Relaxed point defects in Y5Ni2In (I4/mcm)

Each is one defect in a periodic cell, named by the atoms that it adds and removes. Nearby atoms may have rearranged, and its site needn't be the most stable one. Unless it was free, the lattice is the bulk crystal's, which may come from another functional.

One interstitial H atom (HIn2Ni4Y10), relaxed in r2SCAN with the lattice free:
17
Lattice="-7.7216 0 0 -7.7216 -7.7216 0 19.3041 19.3041 6.6662" pbc="T T T"
Ni -6.729 -4.835 0.028
Y -11.568 -3.857 0.013
Ni -8.686 -2.878 0.028
Y -7.708 0.004 0.013
Y -2.635 -1.208 1.776
Y -5.059 1.216 1.776
Y -1.21 2.641 1.868
Y 1.238 5.088 1.868
In -3.847 3.865 3.346
H 0.014 3.865 3.346
In 0.014 7.726 3.346
Y 8.959 10.363 4.823
Y 6.512 12.81 4.823
Y 5.087 8.937 4.916
Y 10.385 14.236 4.916
Ni 8.714 12.565 6.663
Ni 14.479 18.33 6.663
